Relaxed crystal structures

BaPtAs (P63/mmc), relaxed in r2SCAN+rVV10:
{"group": "P6_3/mmc", "cell": {"a": 4.312, "c": 19.092}, "sites": [["Ba", "2a", 0, 0, 0], ["Ba", "2b", 0, 0, 0.25], ["Pt", "4f", "1/3", "2/3", 0.124], ["As", "4f", "1/3", "2/3", 0.6263]]}

YPt2Sn (P63/mmc), relaxed in r2SCAN+rVV10:
{"group": "P6_3/mmc", "cell": {"a": 4.511, "c": 9.046}, "sites": [["Sn", "2a", 0, 0, 0], ["Y", "2c", "1/3", "2/3", 0.25], ["Pt", "4f", "1/3", "2/3", 0.5882]]}

NaPt2Be (P63/mmc), relaxed in r2SCAN+rVV10:
{"group": "P6_3/mmc", "cell": {"a": 4.027, "c": 8.8}, "sites": [["Be", "2a", 0, 0, 0], ["Na", "2c", "1/3", "2/3", 0.25], ["Pt", "4f", "1/3", "2/3", 0.5794]]}

CaPt2Be (P63/mmc), relaxed in r2SCAN+rVV10:
{"group": "P6_3/mmc", "cell": {"a": 4.091, "c": 9.73}, "sites": [["Be", "2a", 0, 0, 0], ["Ca", "2c", "1/3", "2/3", 0.25], ["Pt", "4f", "1/3", "2/3", 0.5639]]}

CaPt2Ge (P63/mmc), relaxed in r2SCAN+rVV10:
{"group": "P6_3/mmc", "cell": {"a": 4.3, "c": 9.624}, "sites": [["Ge", "2a", 0, 0, 0], ["Ca", "2c", "1/3", "2/3", 0.25], ["Pt", "4f", "1/3", "2/3", 0.564]]}

Pt3Tl2 (P63/mmc), relaxed in r2SCAN+rVV10:
{"group": "P6_3/mmc", "cell": {"a": 5.662, "c": 13.905}, "sites": [["Pt", "12k", 0.8337, 0.6674, 0.0861], ["Tl", "4f", "1/3", "2/3", 0.0946], ["Tl", "2b", 0, 0, 0.25], ["Tl", "2d", "1/3", "2/3", 0.75]]}

NaPt3Tl2 (P63/mmc), relaxed in r2SCAN+rVV10:
{"group": "P6_3/mmc", "cell": {"a": 5.588, "c": 9.373}, "sites": [["Pt", "6g", 0.5, 0, 0], ["Tl", "2a", 0, 0, 0], ["Na", "2c", "1/3", "2/3", 0.25], ["Tl", "2d", "1/3", "2/3", 0.75]]}

NaPt3Pb2 (P63/mmc), relaxed in r2SCAN+rVV10:
{"group": "P6_3/mmc", "cell": {"a": 5.586, "c": 9.686}, "sites": [["Pt", "6g", 0.5, 0, 0], ["Pb", "2a", 0, 0, 0], ["Na", "2c", "1/3", "2/3", 0.25], ["Pb", "2d", "1/3", "2/3", 0.75]]}

NaPt3TlPb (P63/mmc), relaxed in r2SCAN+rVV10:
{"group": "P6_3/mmc", "cell": {"a": 5.572, "c": 9.614}, "sites": [["Pt", "6g", 0.5, 0, 0], ["Pb", "2a", 0, 0, 0], ["Na", "2c", "1/3", "2/3", 0.25], ["Tl", "2d", "1/3", "2/3", 0.75]]}

Pt3Tl2Sn (P63/mmc), relaxed in r2SCAN+rVV10:
{"group": "P6_3/mmc", "cell": {"a": 5.655, "c": 9.155}, "sites": [["Pt", "6g", 0.5, 0, 0], ["Tl", "2a", 0, 0, 0], ["Sn", "2c", "1/3", "2/3", 0.25], ["Tl", "2d", "1/3", "2/3", 0.75]]}

K2Pt3 (P63/mmc), relaxed in r2SCAN+rVV10:
{"group": "P6_3/mmc", "cell": {"a": 5.203, "c": 10.263}, "sites": [["K", "4f", "1/3", "2/3", 0.0566], ["Pt", "6h", 0.8334, 0.6668, 0.25]]}

Ba2Pt3 (P63/mmc), relaxed in r2SCAN+rVV10:
{"group": "P6_3/mmc", "cell": {"a": 5.448, "c": 9.645}, "sites": [["Ba", "4f", "1/3", "2/3", 0.071], ["Pt", "6h", 0.8344, 0.6688, 0.25]]}

Ba2MnPt3 (P63/mmc), relaxed in r2SCAN+rVV10:
{"group": "P6_3/mmc", "cell": {"a": 5.837, "c": 8.779}, "sites": [["Ba", "4f", "1/3", "2/3", 0.0644], ["Pt", "6h", 0.8376, 0.6752, 0.25], ["Mn", "2a", 0, 0, 0]]}

CaPt2Pb (P63/mmc), relaxed in r2SCAN+rVV10:
{"group": "P6_3/mmc", "cell": {"a": 4.631, "c": 9.002}, "sites": [["Pb", "2a", 0, 0, 0], ["Ca", "2c", "1/3", "2/3", 0.25], ["Pt", "4f", "1/3", "2/3", 0.5963]]}

YPt2Ge (P63/mmc), relaxed in r2SCAN+rVV10:
{"group": "P6_3/mmc", "cell": {"a": 4.33, "c": 9.066}, "sites": [["Ge", "2a", 0, 0, 0], ["Y", "2c", "1/3", "2/3", 0.25], ["Pt", "4f", "1/3", "2/3", 0.5824]]}

CaPt2As (P63/mmc), relaxed in r2SCAN+rVV10:
{"group": "P6_3/mmc", "cell": {"a": 4.355, "c": 9.289}, "sites": [["As", "2a", 0, 0, 0], ["Ca", "2c", "1/3", "2/3", 0.25], ["Pt", "4f", "1/3", "2/3", 0.5691]]}

LaPt2Ge (P63/mmc), relaxed in r2SCAN+rVV10:
{"group": "P6_3/mmc", "cell": {"a": 4.362, "c": 10.007}, "sites": [["Ge", "2a", 0, 0, 0], ["La", "2c", "1/3", "2/3", 0.25], ["Pt", "4f", "1/3", "2/3", 0.5634]]}
